Relaxed crystal structures

CuMgHgInS4 (I-4), relaxed in HSE06:
{"group": "I-4", "cell": {"a": 5.651, "c": 11.445}, "sites": [["Cu", "2a", 0, 0, 0], ["In", "2b", 0, 0, 0.5], ["Mg", "2c", 0, 0.5, 0.25], ["Hg", "2d", 0, 0.5, 0.75], ["S", "8g", 0.2321, 0.2493, 0.1187]]}

CuMgHgInTe4 (I-4), relaxed in HSE06:
{"group": "I-4", "cell": {"a": 6.362, "c": 12.843}, "sites": [["Cu", "2a", 0, 0, 0], ["In", "2b", 0, 0, 0.5], ["Mg", "2c", 0, 0.5, 0.25], ["Hg", "2d", 0, 0.5, 0.75], ["Te", "8g", 0.234, 0.2403, 0.1188]]}

HgInAlTe4 (I-4), relaxed in HSE06:
{"group": "I-4", "cell": {"a": 6.231, "c": 12.365}, "sites": [["Hg", "2a", 0, 0, 0], ["Al", "2b", 0, 0, 0.5], ["In", "2c", 0, 0.5, 0.25], ["Te", "8g", 0.2871, 0.2436, 0.131]]}

HgInAlSiAs4 (I-4), relaxed in HSE06:
{"group": "I-4", "cell": {"a": 5.893, "c": 11.38}, "sites": [["Hg", "2a", 0, 0, 0], ["Si", "2b", 0, 0, 0.5], ["Al", "2c", 0, 0.5, 0.25], ["In", "2d", 0, 0.5, 0.75], ["As", "8g", 0.2584, 0.2834, 0.1221]]}

CuHgBeInTe4 (I-4), relaxed in HSE06:
{"group": "I-4", "cell": {"a": 6.138, "c": 12.402}, "sites": [["Cu", "2a", 0, 0, 0], ["Hg", "2b", 0, 0, 0.5], ["Be", "2c", 0, 0.5, 0.25], ["In", "2d", 0, 0.5, 0.75], ["Te", "8g", 0.2091, 0.2592, 0.1289]]}

CuHgBeInTe4 (I-4), relaxed in HSE06:
{"group": "I-4", "cell": {"a": 6.188, "c": 12.198}, "sites": [["Cu", "2a", 0, 0, 0], ["In", "2b", 0, 0, 0.5], ["Be", "2c", 0, 0.5, 0.25], ["Hg", "2d", 0, 0.5, 0.75], ["Te", "8g", 0.2093, 0.2623, 0.1288]]}

Cu3Hg2Be2In2AlTe10 (C2), relaxed in HSE06:
{"group": "C2", "cell": {"a": 6.163, "b": 30.458, "c": 6.167, "beta": 90.02}, "sites": [["Cu", "2a", 0, 0, 0], ["In", "2b", 0, 0.4979, 0.5], ["Be", "2a", 0, 0.5992, 0], ["Hg", "2b", 0, 0.1001, 0.5], ["Cu", "2b", 0, 0.7007, 0.5], ["In", "2a", 0, 0.1999, 0], ["Be", "2b", 0, 0.3021, 0.5], ["Hg", "2a", 0, 0.7994, 0], ["Cu", "2a", 0, 0.3994, 0], ["Al", "2b", 0, 0.8973, 0.5], ["Te", "4c", 0.2621, 0.0508, 0.2122], ["Te", "4c", 0.7083, 0.1484, 0.2372], ["Te", "4c", 0.2343, 0.2522, 0.2912], ["Te", "4c", 0.7758, 0.3502, 0.2686], ["Te", "4c", 0.2694, 0.4465, 0.2336]]}

CuHgBe2InTe5 (C2), relaxed in HSE06:
{"group": "C2", "cell": {"a": 6.07, "b": 30.233, "c": 6.06, "beta": 90.07}, "sites": [["Cu", "2a", 0, 0, 0], ["In", "2b", 0, 0.4995, 0.5], ["Be", "2a", 0, 0.6021, 0], ["Hg", "2b", 0, 0.1044, 0.5], ["Cu", "2b", 0, 0.7062, 0.5], ["In", "2a", 0, 0.2062, 0], ["Be", "2b", 0, 0.3109, 0.5], ["Hg", "2a", 0, 0.8069, 0], ["Be", "2a", 0, 0.4033, 0], ["Be", "2b", 0, 0.9022, 0.5], ["Te", "4c", 0.2587, 0.0531, 0.2127], ["Te", "4c", 0.7068, 0.1531, 0.2362], ["Te", "4c", 0.2355, 0.2593, 0.2943], ["Te", "4c", 0.7708, 0.3598, 0.2689], ["Te", "4c", 0.2698, 0.4459, 0.2362]]}

CuHgBe2InTe5 (P1), relaxed in r2SCAN:
{"group": "P1", "cell": {"a": 7.407, "b": 6.085, "c": 7.427, "alpha": 65.78, "beta": 79.68, "gamma": 65.66}, "sites": [["Be", "1a", 0, 0, 0], ["Cu", "1a", 0.1914, 0.2051, 0.4061], ["Be", "1a", 0.3784, 0.4128, 0.8133], ["In", "1a", 0.5856, 0.6231, 0.1985], ["Hg", "1a", 0.7995, 0.8196, 0.6145], ["Te", "1a", 0.2593, 0.0993, 0.0901], ["Te", "1a", 0.4582, 0.2802, 0.5281], ["Te", "1a", 0.6906, 0.4024, 0.9061], ["Te", "1a", 0.9188, 0.6651, 0.2857], ["Te", "1a", 0.1237, 0.8554, 0.7234]]}

CuHgBe2InTe5 (C2221), relaxed in HSE06:
{"group": "C222_1", "cell": {"a": 6.078, "b": 30.249, "c": 6.047}, "sites": [["Cu", "4b", 0, 0.5545, 0.25], ["In", "4b", 0, 0.9475, 0.25], ["Be", "4b", 0, 0.1566, 0.25], ["Hg", "4b", 0, 0.3431, 0.25], ["Be", "4b", 0, 0.75, 0.25], ["Te", "4a", 0.7128, 0, 0], ["Te", "8c", 0.2387, 0.1067, 0.0376], ["Te", "8c", 0.775, 0.2072, 0.0256]]}

CuHgBe2InTe5 (P1), relaxed in HSE06:
{"group": "P1", "cell": {"a": 7.441, "b": 6.07, "c": 7.372, "alpha": 65.78, "beta": 80.64, "gamma": 65.84}, "sites": [["Be", "1a", 0, 0, 0], ["Be", "1a", 0.1847, 0.2001, 0.4013], ["Cu", "1a", 0.3706, 0.4094, 0.8067], ["In", "1a", 0.5823, 0.5988, 0.1978], ["Hg", "1a", 0.8045, 0.7994, 0.613], ["Te", "1a", 0.2578, 0.0771, 0.1082], ["Te", "1a", 0.4524, 0.2497, 0.5139], ["Te", "1a", 0.6998, 0.3942, 0.9022], ["Te", "1a", 0.9221, 0.6436, 0.2794], ["Te", "1a", 0.11, 0.8837, 0.7079]]}

CuHgBe2InTe5 (P21), relaxed in HSE06:
{"group": "P2_1", "cell": {"a": 7.407, "b": 7.018, "c": 11.254, "beta": 109.02}, "sites": [["Cu", "2a", 0.7456, 0, 0.8086], ["In", "2a", 0.3128, -0.0059, -0.0099], ["Be", "2a", 0.9377, -0.0033, 0.2169], ["Hg", "2a", 0.5486, 0.0117, 0.4108], ["Be", "2a", 0.1253, -0.0068, 0.5947], ["Te", "2a", 0.7655, 0.3682, 0.7985], ["Te", "2a", 0.3041, 0.3963, 0.9813], ["Te", "2a", 0.9542, 0.3495, 0.228], ["Te", "2a", 0.5501, 0.4044, 0.3799], ["Te", "2a", 0.1024, 0.3512, 0.5959]]}
